Relaxed structures from a DFT study of interstitial O near the interface of amorphous SiO2 on amorphous InGaZnO4

They can include metastable forms and reference structures, such as a clean host or a free molecule. Learned potentials proposed many of the starting structures, and made any amorphous part.

A periodic cell (Ga20In20O151Si35Zn20, charge -1, net moment 1 μB), relaxed in r2SCAN:
246
Lattice="11 0 0 0 11 0 0 0 26.3236" pbc="T T T"
O 7.639 9.966 0.036
O 5.652 1.74 0.326
O 6.814 4.299 0.314
O 4.572 10.022 0.288
O 4.383 4.079 0.362
Zn 0.407 5.743 0.532
Zn 9.354 1.884 0.605
O 1.516 7.399 0.556
O 2.103 2.429 0.674
O 1.923 10.285 0.824
Ga 6.567 0.307 0.883
In 5.444 5.84 0.975
O 9.528 6.042 0.998
O 6.649 7.516 1.189
O 9.978 9.098 1.177
O 8.08 0.927 1.758
Ga 0.904 8.777 1.841
Zn 3.023 3.917 1.875
In 8.654 7.6 1.904
O 9.351 3.313 1.967
In 1.857 0.976 2.151
O 1.176 4.799 2.181
Zn 4.496 9.421 2.411
O 5.979 10.703 2.556
O 4.381 5.44 2.737
O 2.679 8.472 2.834
Ga 10.839 3.686 2.889
Zn 7.984 2.436 3.018
O 10.941 7.538 3.074
O 6.145 2.928 3.223
O 0.681 10.281 3.19
O 3.435 10.983 3.241
Zn 7.828 10.567 3.272
O 0.559 2.077 3.4
O 3.233 2.61 3.376
O 8.225 8.721 3.626
Zn 3.726 7.042 3.726
In 5.026 1.27 3.787
Ga 5.651 4.58 3.826
Zn 0.876 6.023 3.836
O 7.096 5.736 3.869
Ga 2.246 9.864 4.13
O 5.138 8.296 4.218
O 8.583 0.968 4.39
O 10.444 4.615 4.503
In 10.687 0.699 4.734
Zn 6.868 7.563 4.765
In 9.996 8.305 4.778
O 2.446 6.227 4.941
Ga 2.603 2.251 5.089
O 5.967 0.035 5.339
In 8.479 5.049 5.319
O 1.793 0.612 5.395
O 4.823 4.662 5.478
O 2.674 9.061 5.707
O 4.311 1.865 5.82
O 7.32 3.364 5.763
O 8.598 7.084 5.81
O 10.636 9.919 5.838
Zn 4.91 9.274 5.929
O 0.195 7.096 6.113
O 1.937 3.602 6.221
Zn 10.941 3.785 6.345
Ga 3.188 5.042 6.255
In 8.005 1.448 6.392
O 10.2 1.99 6.365
Ga 1.908 7.576 6.511
Ga 5.709 3.651 6.794
O 6.194 8.025 6.927
In 1.983 10.555 7.242
O 9.466 4.896 7.297
O 8.143 10.63 7.443
O 2.985 6.411 7.459
Ga 9.996 6.747 7.506
Ga 4.521 1.028 7.576
O 6.142 1.899 7.623
O 4.254 10.202 7.557
Zn 10.007 9.96 7.677
O 6.573 5.039 7.807
Ga 7.493 8.947 7.822
O 4.041 3.948 7.897
O 2.775 1.327 8.172
O 1.612 8.691 8.192
O 9.186 8.238 8.282
Zn 10.413 1.77 8.375
Ga 2.438 3.094 8.437
Zn 5.707 6.727 8.407
O 0.335 0.084 8.496
O 8.524 2.308 8.472
Ga 7.993 4.114 8.603
O 0.606 3.376 8.712
O 0.331 6.293 8.821
Ga 6.818 1.505 9.407
In 2.296 7.016 9.407
O 4.356 7.679 9.508
Ga 10.793 4.771 9.649
O 6.823 9.132 9.554
O 5.039 0.757 9.698
In 4.744 9.671 9.687
Zn 4.873 4.175 9.818
O 6.643 3.334 9.944
O 8.961 4.936 9.964
Zn 0.951 9.681 9.971
O 3.152 3.082 10.242
O 6.282 6.157 10.488
O 3.484 5.604 10.585
O 2.851 10.157 10.736
O 7.694 0.715 10.837
In 8.362 9.614 10.845
O 10.313 10.318 10.834
In 3.179 1.166 10.955
O 1.401 8.039 11.112
Ga 7.928 5.87 11.248
O 0.552 4.998 11.324
Ga 4.767 6.767 11.348
O 9.784 2.531 11.4
Zn 2.385 4.299 11.531
O 8.977 7.324 11.66
Ga 10.579 0.899 11.779
In 7.748 2.697 11.786
O 1.279 1.601 11.941
O 4.738 8.513 12.078
In 0.146 6.92 12.348
O 5.724 2.506 12.36
Zn 10.597 3.837 12.6
O 7.61 4.661 12.605
In 2.688 8.961 12.73
O 7.547 9.473 12.767
O 3.607 1.119 13.052
O 4.554 5.725 13.096
O 9.921 0.069 13.366
O 2.175 6.874 13.409
Si 5.11 1.542 13.544
O 2.438 4.171 13.465
Zn 8.509 7.93 13.54
Ga 5.744 9.209 13.541
Zn 7.901 0.223 13.575
O 10.218 5.501 13.626
O 5.925 0.133 13.675
O 10.404 8.405 13.684
O 1.358 10.193 13.771
In 5.953 4.228 13.898
Si 3.099 5.627 13.91
In 1.884 2.006 13.974
O 8.203 2.094 13.966
O 10.843 2.681 14.141
Si 10.815 9.907 14.124
O 6.677 7.807 14.438
O 4.063 9.213 14.529
O 5.093 2.542 14.788
Si 9.437 2.531 14.95
Si 9.741 5.431 15.17
O 8.661 6.639 15.431
O 9.043 4.012 15.498
O 6.336 5.332 15.529
O 3.399 5.646 15.501
Si 7.009 6.748 15.643
O 10.303 10.03 15.671
O 2.067 1.979 15.959
O 0.04 5.602 16.102
Si 4.031 9.677 16.099
O 9.656 1.532 16.2
O 5.342 10.596 16.3
O 2.706 10.484 16.525
O 7.851 10.726 16.556
Si 9.453 10.99 16.652
Si 3.584 5.108 17.023
Si 2.435 0.979 17.138
O 4.389 3.731 17.058
O 6.651 7.401 17.078
O 4.21 8.441 17.112
Si 6.463 0.17 17.292
O 6.289 1.775 17.416
O 2.087 4.917 17.64
Si 0.556 5.433 17.612
Si 4.932 2.513 17.941
Si 5.251 7.49 17.901
O 3.756 1.405 17.993
O 4.447 6.097 17.981
O 1.248 0.92 18.235
O 9.932 10.704 18.158
O 0.488 6.918 18.259
O 10.578 4.444 18.447
O 6.349 10.541 18.784
Si 10.898 0.652 19.051
O 10.025 1.994 19.283
O 5.292 3.063 19.423
O 5.7 8.068 19.357
O 2.505 8.029 19.595
Si 10.31 3.506 19.74
Si 1.058 7.305 19.706
Si 5.761 9.595 19.953
O 4.211 9.892 20.348
O 0.051 8.328 20.445
O 3.078 3.994 20.497
O 0.235 10.961 20.462
O 1.236 5.959 20.571
O 0.625 3.431 20.665
Si 4.66 3.794 20.7
O 9.087 4.062 20.657
O 5.25 5.294 20.895
Si 3.221 8.732 20.876
Si 1.7 4.521 21.124
Si 0.493 9.627 21.323
O 6.58 9.81 21.32
O 3.945 7.558 21.735
O 2.054 9.453 21.733
O 4.921 2.903 22.02
Si 4.918 6.32 22.105
Si 8.754 3.854 22.233
O 7.514 2.846 22.399
O 6.338 6.899 22.542
O 1.786 4.67 22.723
O 10.656 9.682 22.675
O 8.754 7.833 22.814
Si 6.62 10.306 22.888
Si 6.085 2.405 23.026
O 10.087 3.336 22.982
O 8.368 5.242 22.984
O 6.014 0.8 23.085
O 8.21 10.407 23.222
O 4.247 5.443 23.311
Si 7.724 6.694 23.309
Si 9.306 9.239 23.405
Si 2.845 4.885 23.919
O 5.872 9.293 23.873
O 5.862 3.127 24.463
Si 10.474 3.326 24.56
O 2.944 3.425 24.638
O 0.665 2.254 24.774
O 2.321 6.105 24.868
O 7.471 6.695 24.917
O 9.613 9.001 24.964
O 2.717 8.92 25.072
O 2.878 0.708 25.161
O 10.785 4.801 25.203
O 9.058 2.991 25.331
Si 2.168 2.183 25.381
Si 2.714 7.424 25.746
In 6.082 8.509 25.719
In 8.586 5.031 25.83
Si 3.058 10.271 25.955
O 10.072 0.36 26.131
Si 5.661 3.229 26.082
O 4.275 7.213 26.205
Si 9.352 9.966 26.249

A periodic cell (Ga20In20O151Si35Zn20, charge -1, net moment 1 μB), relaxed in r2SCAN:
246
Lattice="11 0 0 0 11 0 0 0 26.3236" pbc="T T T"
O 4.497 0.13 0.041
Si 9.404 10.046 0.072
O 7.747 9.953 0.203
O 9.919 0.519 0.313
O 6.806 1.823 0.262
Zn 8.876 2.054 0.366
Zn 0.511 5.791 0.548
O 1.628 7.465 0.541
O 4.638 3.606 0.607
O 2.063 2.483 0.7
Ga 6.296 0.085 0.797
O 1.983 10.403 0.817
In 5.418 5.691 0.957
O 5.351 9.393 1.003
O 6.933 7.143 1.073
O 9.655 5.931 1.158
O 10.094 9.015 1.157
Zn 3.019 3.822 1.933
Ga 0.939 8.763 1.897
O 9.095 3.074 2.029
In 8.784 7.548 2.022
In 1.885 0.996 2.201
O 1.083 4.711 2.18
O 6.559 0.412 2.578
Zn 4.496 9.205 2.65
O 4.304 5.383 2.7
Ga 10.658 3.588 2.804
O 2.6 8.413 2.916
Zn 7.785 2.101 3.031
O 10.901 7.512 3.13
O 0.744 10.29 3.18
O 6.057 2.941 3.268
O 3.602 10.856 3.283
O 0.499 2.061 3.398
O 3.169 2.474 3.395
O 8.174 8.577 3.739
Zn 0.782 5.907 3.845
Zn 3.633 6.942 3.768
Ga 5.592 4.572 3.852
O 7.04 5.698 3.946
In 5.059 1.239 3.966
Zn 7.401 10.3 3.955
O 5.105 8.183 4.239
Ga 2.269 9.877 4.184
O 8.6 0.838 4.356
O 10.334 4.529 4.445
In 10.67 0.634 4.704
O 2.365 6.135 4.949
Zn 6.829 7.431 4.914
In 9.97 8.217 4.875
Ga 2.563 2.236 5.134
In 8.416 4.926 5.347
O 6.078 10.861 5.288
O 1.821 0.558 5.388
O 4.772 4.673 5.502
O 2.683 9.014 5.734
O 7.254 3.243 5.783
O 10.69 9.855 5.838
O 4.276 1.952 5.889
O 8.608 6.952 5.909
Zn 4.971 9.306 5.943
O 1.861 3.572 6.23
O 0.187 7.01 6.15
Zn 10.88 3.694 6.292
Ga 3.132 4.992 6.296
In 7.952 1.329 6.386
O 10.169 1.896 6.359
Ga 1.888 7.54 6.524
Ga 5.628 3.556 6.782
O 6.199 7.957 6.923
O 9.449 4.773 7.305
In 1.976 10.497 7.263
O 8.185 10.514 7.405
O 2.998 6.399 7.459
Ga 9.969 6.636 7.527
Ga 4.502 0.968 7.564
O 4.243 10.151 7.589
O 6.111 1.819 7.672
Zn 10.038 9.864 7.685
O 6.532 4.946 7.798
Ga 7.507 8.862 7.844
O 3.977 3.92 7.918
O 2.77 1.27 8.187
O 1.583 8.634 8.208
O 9.197 8.155 8.312
Zn 10.381 1.699 8.367
Zn 5.66 6.642 8.381
O 0.33 0.025 8.505
O 8.492 2.218 8.478
Ga 2.416 3.024 8.499
Ga 7.965 4.027 8.599
O 0.592 3.268 8.779
O 0.331 6.189 8.818
Ga 6.788 1.45 9.449
In 2.283 6.958 9.411
O 4.355 7.628 9.508
O 6.831 9.104 9.56
Ga 10.78 4.683 9.67
In 4.744 9.616 9.719
O 5.031 0.692 9.778
Zn 4.868 4.134 9.827
O 6.633 3.284 9.964
O 8.944 4.873 9.953
Zn 0.953 9.64 9.992
O 3.166 3.029 10.278
O 6.283 6.108 10.479
O 3.483 5.562 10.594
O 2.841 10.107 10.767
O 7.699 0.679 10.869
In 8.372 9.585 10.851
O 10.323 10.288 10.858
In 3.204 1.112 10.998
O 1.402 7.988 11.11
Ga 7.931 5.829 11.235
O 0.553 4.955 11.336
Ga 4.775 6.728 11.343
O 9.797 2.497 11.417
Zn 2.386 4.26 11.546
O 8.982 7.281 11.654
Ga 10.598 0.869 11.8
In 7.763 2.667 11.799
O 1.3 1.565 11.966
O 4.757 8.482 12.072
In 0.149 6.884 12.347
O 5.743 2.481 12.388
Zn 10.598 3.808 12.616
O 7.627 4.633 12.61
In 2.704 8.92 12.736
O 7.569 9.445 12.775
O 3.633 1.087 13.09
O 4.577 5.701 13.098
O 9.944 0.04 13.391
O 2.195 6.85 13.41
O 2.464 4.152 13.48
Zn 8.52 7.889 13.532
Ga 5.771 9.18 13.535
Zn 7.93 0.202 13.589
Si 5.138 1.512 13.574
O 10.229 5.474 13.633
O 5.958 0.106 13.694
O 10.411 8.37 13.684
O 1.378 10.141 13.782
In 5.973 4.201 13.909
Si 3.125 5.609 13.914
In 1.911 2.001 13.984
O 8.235 2.078 13.991
Si 10.835 9.867 14.136
O 10.873 2.662 14.153
O 6.69 7.76 14.423
O 4.107 9.194 14.536
O 5.132 2.511 14.818
Si 9.473 2.513 14.97
Si 9.77 5.421 15.182
O 8.679 6.618 15.437
O 9.099 3.995 15.534
O 6.364 5.299 15.543
O 3.433 5.647 15.504
Si 7.03 6.72 15.641
O 10.335 9.989 15.688
O 2.139 2.004 15.961
O 0.076 5.648 16.094
Si 4.081 9.669 16.101
O 9.713 1.506 16.208
O 5.394 10.58 16.332
O 2.762 10.495 16.504
O 7.898 10.722 16.571
Si 9.501 10.967 16.662
Si 3.612 5.115 17.028
Si 2.503 0.987 17.125
O 4.401 3.729 17.06
O 6.677 7.393 17.067
O 4.237 8.435 17.122
Si 6.515 0.168 17.315
O 6.335 1.774 17.44
O 2.112 4.965 17.647
Si 0.586 5.494 17.608
Si 4.974 2.525 17.944
Si 5.287 7.486 17.901
O 3.812 1.402 18.003
O 4.487 6.091 17.99
O 1.308 0.916 18.205
O 9.99 10.699 18.17
O 0.515 6.981 18.256
O 10.598 4.509 18.432
O 6.44 10.539 18.812
Si 10.961 0.679 19.021
O 10.101 2.029 19.213
O 5.326 3.113 19.416
O 5.751 8.061 19.353
O 2.542 8.083 19.583
Si 10.34 3.537 19.698
Si 1.083 7.382 19.701
Si 5.841 9.58 19.964
O 4.295 9.913 20.341
O 3.114 4.125 20.438
O 0.319 0.049 20.453
O 0.102 8.425 20.452
O 0.647 3.51 20.644
O 9.052 4.011 20.566
O 1.233 6.043 20.582
Si 4.685 3.867 20.676
O 5.338 5.337 20.917
Si 3.279 8.774 20.858
Si 1.727 4.601 21.093
Si 0.577 9.722 21.317
O 6.654 9.722 21.347
O 3.973 7.586 21.72
O 2.135 9.52 21.721
O 4.883 2.958 21.995
Si 4.986 6.385 22.104
Si 8.73 3.967 22.152
O 7.467 3.018 22.477
O 6.376 7.052 22.529
O 1.857 4.717 22.693
O 8.435 5.458 22.7
O 10.777 9.845 22.686
O 8.85 8.064 22.777
O 6.024 0.806 22.87
O 10.082 3.52 22.917
Si 6.709 10.342 22.873
Si 6.043 2.407 22.974
Si 7.838 6.873 23.155
O 8.297 10.605 23.158
O 4.326 5.507 23.318
Si 9.406 9.462 23.404
Si 2.862 5.076 23.9
O 6.081 9.403 24.007
O 5.679 2.875 24.478
Si 10.46 3.596 24.491
O 2.345 6.414 24.676
O 0.589 2.495 24.787
O 2.87 3.735 24.828
O 7.682 6.852 24.777
O 2.6 0.9 24.975
O 9.736 9.327 24.971
O 10.804 5.07 25.115
O 9.042 3.284 25.24
O 2.993 9.103 25.186
Si 2.081 2.401 25.398
Si 2.837 7.557 25.735
In 6.354 8.338 25.729
In 8.645 5.306 25.848
Si 3.014 10.592 25.887
Si 5.925 3.109 26.063
O 4.364 7.107 26.15
O 6.81 4.482 26.27

A periodic cell (Ga20In20O151Si35Zn20, charge +1, net moment 1 μB), relaxed in r2SCAN:
246
Lattice="11 0 0 0 11 0 0 0 26.3236" pbc="T T T"
O 6.851 4.58 0.007
O 7.575 9.958 0.098
Si 9.253 10.069 0.09
O 6.718 1.921 0.388
O 9.707 0.521 0.493
O 1.461 7.5 0.462
Zn 8.834 2.155 0.595
O 4.626 3.75 0.569
Zn 0.407 5.755 0.592
Ga 6.281 0.181 0.67
O 2.159 2.494 0.715
O 2.088 10.446 0.755
In 5.339 5.818 0.896
O 9.486 6.043 0.971
O 6.49 7.566 1.213
O 9.874 9.011 1.201
O 3.567 8.411 1.823
Ga 0.682 8.674 1.828
In 8.49 7.506 1.922
Zn 3.033 3.829 1.958
In 1.943 0.952 2.152
O 9.077 3.21 2.192
O 1.077 4.699 2.189
O 6.218 10.842 2.467
O 4.346 5.367 2.703
O 2.642 8.134 2.747
Zn 5.101 9.282 2.779
Ga 10.731 3.55 2.865
O 10.944 7.412 3.078
O 0.839 10.122 3.109
O 6.029 2.796 3.169
O 0.477 1.928 3.298
O 3.631 10.714 3.29
O 3.169 2.404 3.397
Zn 7.885 2.451 3.462
O 8.162 8.519 3.71
Ga 5.634 4.47 3.779
O 7.079 5.613 3.91
Zn 0.826 5.857 3.904
Zn 7.517 10.299 3.92
In 5.061 1.135 3.983
Zn 3.87 6.837 3.983
O 8.603 0.843 4.292
O 5.207 8.131 4.344
Ga 2.274 9.978 4.269
O 10.421 4.458 4.511
In 10.668 0.617 4.7
In 9.991 8.146 4.786
O 2.439 6.087 4.942
Zn 6.903 7.351 4.995
Ga 2.624 2.201 5.168
O 6.174 10.817 5.254
O 1.82 0.525 5.389
O 4.803 4.581 5.437
In 8.476 4.892 5.362
O 7.318 3.141 5.583
O 2.717 8.938 5.66
O 10.67 9.81 5.73
O 4.315 1.865 5.891
O 8.652 6.91 5.866
Zn 5.085 9.294 6.026
O 0.223 6.959 6.081
O 1.902 3.535 6.235
Ga 3.196 4.944 6.328
In 7.984 1.264 6.417
O 10.174 1.837 6.356
Zn 10.922 3.636 6.396
Ga 1.914 7.497 6.515
Ga 5.681 3.507 6.734
O 6.273 7.926 6.987
O 9.479 4.743 7.293
In 2.057 10.448 7.303
O 3.064 6.384 7.443
O 8.247 10.462 7.401
Ga 10.037 6.594 7.503
O 6.168 1.818 7.621
Zn 10.108 9.783 7.618
O 4.262 10.136 7.588
Ga 4.537 0.961 7.674
O 6.616 4.903 7.671
O 4.021 3.882 7.89
Ga 7.573 8.832 7.928
O 1.579 8.583 8.137
O 2.766 1.267 8.157
O 9.268 8.101 8.278
Zn 10.391 1.627 8.405
Zn 5.704 6.605 8.412
O 8.519 2.211 8.469
Ga 2.421 3.02 8.482
O 0.359 10.964 8.472
Ga 7.986 4.026 8.618
O 0.581 3.244 8.738
O 0.408 6.123 8.754
Ga 6.822 1.476 9.442
In 2.307 6.963 9.404
O 4.367 7.641 9.501
O 6.884 9.124 9.62
O 5.037 0.717 9.69
Ga 10.797 4.67 9.671
In 4.793 9.612 9.803
O 6.644 3.306 9.933
Zn 4.863 4.111 9.862
O 8.963 4.93 9.921
Zn 0.928 9.669 10.029
O 3.152 3.033 10.255
O 6.289 6.113 10.429
O 3.502 5.554 10.575
O 2.849 10.132 10.745
O 7.672 0.707 10.873
O 10.316 10.379 10.857
In 3.157 1.134 11.017
In 8.378 9.651 10.967
O 1.389 8.013 11.072
Ga 7.939 5.856 11.225
O 0.552 4.987 11.326
Ga 4.785 6.738 11.336
O 9.771 2.548 11.41
Zn 2.378 4.276 11.54
O 8.961 7.322 11.667
In 7.74 2.655 11.849
Ga 10.58 0.934 11.85
O 1.281 1.637 11.97
O 4.776 8.525 12.034
O 5.695 2.518 12.346
In 0.144 6.928 12.35
Zn 10.568 3.865 12.616
O 7.609 4.654 12.585
In 2.701 8.949 12.746
O 7.59 9.49 12.882
O 3.599 1.117 13.085
O 4.572 5.741 13.078
O 9.917 0.081 13.413
O 2.192 6.885 13.379
Si 5.108 1.55 13.547
O 2.461 4.188 13.466
Ga 5.757 9.211 13.545
O 10.227 5.527 13.638
Zn 8.513 7.891 13.576
O 5.93 0.147 13.655
O 10.411 8.415 13.685
O 1.364 10.192 13.744
Zn 7.905 0.21 13.818
In 5.96 4.238 13.908
Si 3.119 5.645 13.902
In 1.898 2.059 14.008
O 8.21 2.121 14.018
O 10.849 2.707 14.136
Si 10.832 9.911 14.141
O 6.611 7.743 14.392
O 4.066 9.227 14.507
O 5.105 2.551 14.788
Si 9.461 2.576 14.979
Si 9.752 5.482 15.186
O 8.64 6.676 15.396
O 9.084 4.056 15.531
O 3.42 5.671 15.488
O 6.359 5.3 15.555
Si 6.983 6.742 15.628
O 10.359 10.048 15.702
O 2.084 2.047 15.985
O 0.031 5.722 16.124
Si 4.035 9.71 16.078
O 9.72 1.573 16.214
O 5.365 10.611 16.256
O 7.881 10.8 16.421
O 2.723 10.542 16.494
Si 9.491 0.031 16.645
Si 3.578 5.135 17.018
O 6.636 7.428 17.044
Si 2.447 1.022 17.146
O 4.376 3.755 17.063
O 4.204 8.48 17.097
Si 6.497 0.204 17.223
O 6.297 1.801 17.382
O 2.075 4.968 17.625
Si 0.563 5.539 17.629
Si 4.947 2.541 17.934
Si 5.244 7.521 17.878
O 3.772 1.429 18.009
O 4.44 6.13 17.97
O 1.239 0.945 18.22
O 9.888 10.785 18.179
O 0.556 7.025 18.279
O 10.561 4.579 18.474
O 6.462 10.54 18.699
Si 10.883 0.737 19.047
O 10.034 2.099 19.275
O 5.721 8.096 19.326
O 5.35 3.104 19.408
O 2.591 8.14 19.597
Si 10.309 3.61 19.745
Si 1.149 7.406 19.718
Si 5.862 9.627 19.886
O 4.34 9.995 20.326
O 3.101 4.002 20.407
O 0.227 0.059 20.464
O 0.155 8.416 20.498
O 1.349 6.048 20.563
O 0.629 3.533 20.66
Si 4.683 3.862 20.652
O 9.098 4.167 20.701
O 5.224 5.381 20.855
Si 3.318 8.865 20.858
Si 1.76 4.579 21.067
O 6.736 9.809 21.229
Si 0.587 9.75 21.323
O 4.032 7.696 21.746
O 2.163 9.628 21.696
O 4.942 3.027 22.014
Si 4.978 6.425 22.063
Si 8.805 3.988 22.281
O 6.454 6.952 22.426
O 7.523 3.049 22.521
O 1.894 4.686 22.669
O 10.805 9.824 22.717
Si 6.731 10.377 22.764
O 6.063 0.849 22.875
O 8.877 8.036 22.877
Si 6.089 2.448 22.982
O 10.14 3.435 23.004
O 8.509 5.411 23.087
O 8.305 10.598 23.138
Si 7.812 6.896 23.249
O 4.325 5.586 23.32
Si 9.422 9.476 23.422
O 6.028 9.364 23.785
Si 2.876 5.074 23.873
O 5.761 2.921 24.506
Si 10.546 3.424 24.575
O 2.26 6.36 24.671
O 0.716 2.341 24.825
O 2.935 3.726 24.796
O 7.518 6.949 24.861
O 2.827 9.089 25.049
O 9.721 9.424 25.008
O 2.987 0.939 25.088
O 10.872 4.911 25.189
O 9.105 3.15 25.318
Si 2.234 2.376 25.413
In 8.677 5.261 25.59
In 6.088 8.468 25.59
Si 2.693 7.574 25.657
Si 3.151 10.488 25.851
O 4.275 7.188 26.018
Si 5.934 3.233 26.079
O 4.759 10.332 26.319

A periodic cell (Ga20In20O151Si35Zn20, charge +2), relaxed in r2SCAN:
246
Lattice="11 0 0 0 11 0 0 0 26.3236" pbc="T T T"
O 6.847 4.587 0.032
O 4.731 10.326 0.008
O 7.557 9.97 0.095
Si 9.24 10.1 0.089
O 6.679 1.927 0.428
O 9.666 0.55 0.523
O 1.499 7.488 0.515
Zn 8.803 2.185 0.618
O 4.607 3.783 0.575
Zn 0.413 5.767 0.576
Ga 6.249 0.182 0.696
O 2.154 2.494 0.722
O 2.009 10.404 0.776
In 5.355 5.833 0.913
O 9.485 6.047 0.952
O 9.898 9.042 1.182
O 6.489 7.634 1.296
Ga 0.736 8.751 1.805
In 8.577 7.529 1.931
O 3.635 8.47 1.872
Zn 3.021 3.858 1.955
In 1.964 0.976 2.168
O 9.079 3.235 2.216
O 1.075 4.717 2.181
O 6.203 10.749 2.478
Zn 5.454 8.925 2.575
O 4.368 5.399 2.716
O 2.686 8.231 2.821
Ga 10.744 3.559 2.868
O 10.945 7.446 3.052
O 6.035 2.771 3.194
O 0.803 10.139 3.16
O 3.551 10.857 3.232
O 0.495 1.948 3.316
O 3.179 2.515 3.425
Zn 7.895 2.459 3.478
O 8.164 8.518 3.715
Ga 5.622 4.454 3.782
O 7.079 5.591 3.932
Zn 0.841 5.887 3.863
Zn 7.54 10.311 3.912
In 5.063 1.089 3.964
Zn 3.852 6.879 3.966
Ga 2.326 9.953 4.212
O 8.627 0.846 4.293
O 5.247 8.122 4.354
O 10.45 4.472 4.521
In 10.698 0.604 4.689
In 10.013 8.162 4.78
O 2.439 6.098 4.944
Zn 6.918 7.321 5.023
Ga 2.639 2.205 5.16
O 6.228 10.842 5.283
O 1.829 0.527 5.398
O 4.813 4.576 5.448
In 8.498 4.882 5.354
O 7.341 3.136 5.606
O 2.726 8.956 5.659
O 10.613 9.828 5.768
O 4.325 1.843 5.896
O 8.679 6.905 5.867
Zn 5.121 9.303 6.004
O 0.236 6.989 6.089
O 1.925 3.52 6.286
Ga 3.208 4.946 6.32
In 7.967 1.232 6.4
O 10.18 1.829 6.364
Zn 10.936 3.635 6.378
Ga 1.935 7.501 6.498
Ga 5.697 3.501 6.733
O 6.29 7.924 6.996
O 9.492 4.742 7.302
In 2.073 10.46 7.275
O 3.077 6.389 7.437
Ga 10.038 6.604 7.491
O 8.222 10.501 7.518
O 6.181 1.821 7.634
Zn 10.089 9.803 7.641
O 4.29 10.131 7.576
Ga 4.557 0.956 7.659
O 6.62 4.896 7.692
O 4.044 3.885 7.896
Ga 7.574 8.83 7.952
O 1.602 8.607 8.15
O 2.794 1.247 8.212
O 9.272 8.105 8.294
Zn 10.401 1.639 8.383
Zn 5.7 6.595 8.4
O 8.537 2.209 8.488
Ga 2.432 3.02 8.451
O 0.372 10.975 8.485
Ga 8.003 4.023 8.612
O 0.593 3.237 8.751
O 0.41 6.135 8.752
Ga 6.858 1.451 9.438
In 2.312 6.953 9.392
O 4.372 7.632 9.499
O 5.076 0.694 9.705
Ga 10.802 4.673 9.653
O 6.884 9.078 9.653
Zn 4.88 4.111 9.834
In 4.798 9.601 9.783
O 8.967 4.925 9.931
O 6.663 3.28 9.952
Zn 0.939 9.639 9.979
O 3.168 3.038 10.244
O 6.273 6.079 10.432
O 3.489 5.559 10.571
O 2.848 10.114 10.73
O 10.332 10.345 10.834
O 7.707 0.692 10.904
In 3.15 1.122 10.946
In 8.401 9.586 10.966
O 1.379 8.015 11.064
Ga 7.933 5.863 11.211
O 0.548 4.984 11.32
Ga 4.775 6.733 11.328
O 9.795 2.54 11.4
Zn 2.381 4.268 11.521
O 8.943 7.337 11.669
Ga 10.59 0.912 11.815
In 7.77 2.684 11.832
O 1.286 1.614 11.943
O 4.769 8.513 12.039
O 5.729 2.526 12.374
In 0.153 6.92 12.35
Zn 10.598 3.857 12.611
O 7.621 4.668 12.588
In 2.695 8.957 12.732
O 7.587 9.476 12.895
O 3.609 1.1 13.031
O 4.561 5.727 13.071
O 9.902 0.062 13.371
O 2.442 4.178 13.45
O 2.188 6.882 13.368
Si 5.101 1.525 13.527
O 10.237 5.517 13.632
Zn 8.51 7.878 13.598
Ga 5.737 9.191 13.551
O 5.935 0.135 13.652
O 10.404 8.409 13.676
O 1.349 10.2 13.736
Zn 7.907 0.215 13.76
In 5.96 4.255 13.881
Si 3.104 5.632 13.894
In 1.9 2.031 13.971
O 8.206 2.111 14.001
O 10.845 2.686 14.119
Si 10.817 9.908 14.133
O 6.603 7.719 14.379
O 4.053 9.232 14.505
O 5.077 2.558 14.751
Si 9.457 2.566 14.968
Si 9.755 5.471 15.18
O 8.634 6.665 15.376
O 9.075 4.047 15.507
O 6.359 5.28 15.549
O 3.41 5.657 15.478
Si 6.978 6.726 15.629
O 10.327 10.052 15.683
O 2.126 2.037 15.944
O 0.02 5.71 16.128
Si 4.021 9.71 16.082
O 9.712 1.569 16.202
O 5.344 10.625 16.244
O 7.862 10.805 16.42
O 2.704 10.532 16.501
Si 9.469 0.031 16.644
Si 3.565 5.125 17.013
O 6.627 7.413 17.037
Si 2.437 1.021 17.138
O 4.375 3.748 17.051
O 4.205 8.476 17.09
Si 6.476 0.207 17.221
O 6.274 1.805 17.378
O 2.065 4.949 17.615
Si 0.555 5.531 17.637
Si 4.931 2.543 17.948
Si 5.235 7.513 17.88
O 3.751 1.432 18.01
O 4.428 6.124 17.959
O 1.2 0.989 18.174
O 9.875 10.793 18.174
O 0.56 7.021 18.271
O 10.551 4.577 18.484
O 6.434 10.538 18.689
Si 10.868 0.754 19.039
O 10.012 2.108 19.287
O 5.717 8.091 19.321
O 5.323 3.108 19.419
O 2.587 8.126 19.604
Si 1.137 7.406 19.718
Si 10.293 3.618 19.765
Si 5.847 9.625 19.884
O 4.326 9.985 20.326
O 0.253 0.069 20.438
O 3.081 4.017 20.42
O 0.142 8.428 20.479
O 1.315 6.05 20.57
O 0.613 3.534 20.679
Si 4.662 3.871 20.666
O 9.087 4.187 20.719
O 5.212 5.387 20.861
Si 3.307 8.856 20.867
Si 1.739 4.588 21.085
O 6.729 9.82 21.217
Si 0.579 9.757 21.31
O 2.149 9.62 21.699
O 4.021 7.693 21.761
O 4.918 3.042 22.031
Si 4.967 6.423 22.078
Si 8.79 4.005 22.298
O 6.443 6.952 22.441
O 7.499 3.08 22.53
O 1.879 4.709 22.686
O 10.782 9.843 22.693
Si 6.718 10.398 22.749
O 6.048 0.867 22.863
O 8.858 8.052 22.904
Si 6.072 2.464 22.992
O 10.121 3.437 23.016
O 8.501 5.427 23.126
O 8.288 10.621 23.126
O 4.319 5.58 23.335
Si 7.793 6.913 23.273
Si 9.407 9.504 23.417
O 6.009 9.382 23.764
Si 2.878 5.047 23.891
O 5.757 2.924 24.525
Si 10.529 3.416 24.585
O 0.691 2.328 24.841
O 2.934 3.675 24.777
O 2.286 6.307 24.75
O 7.487 6.968 24.889
O 9.716 9.479 25.001
O 2.941 0.9 25.123
O 2.815 9.059 25.071
O 10.864 4.904 25.194
O 9.084 3.153 25.327
Si 2.212 2.352 25.42
In 8.667 5.262 25.578
In 6.075 8.506 25.571
Si 2.712 7.553 25.696
Si 3.109 10.453 25.888
O 4.312 7.208 26.04
Si 5.915 3.243 26.097
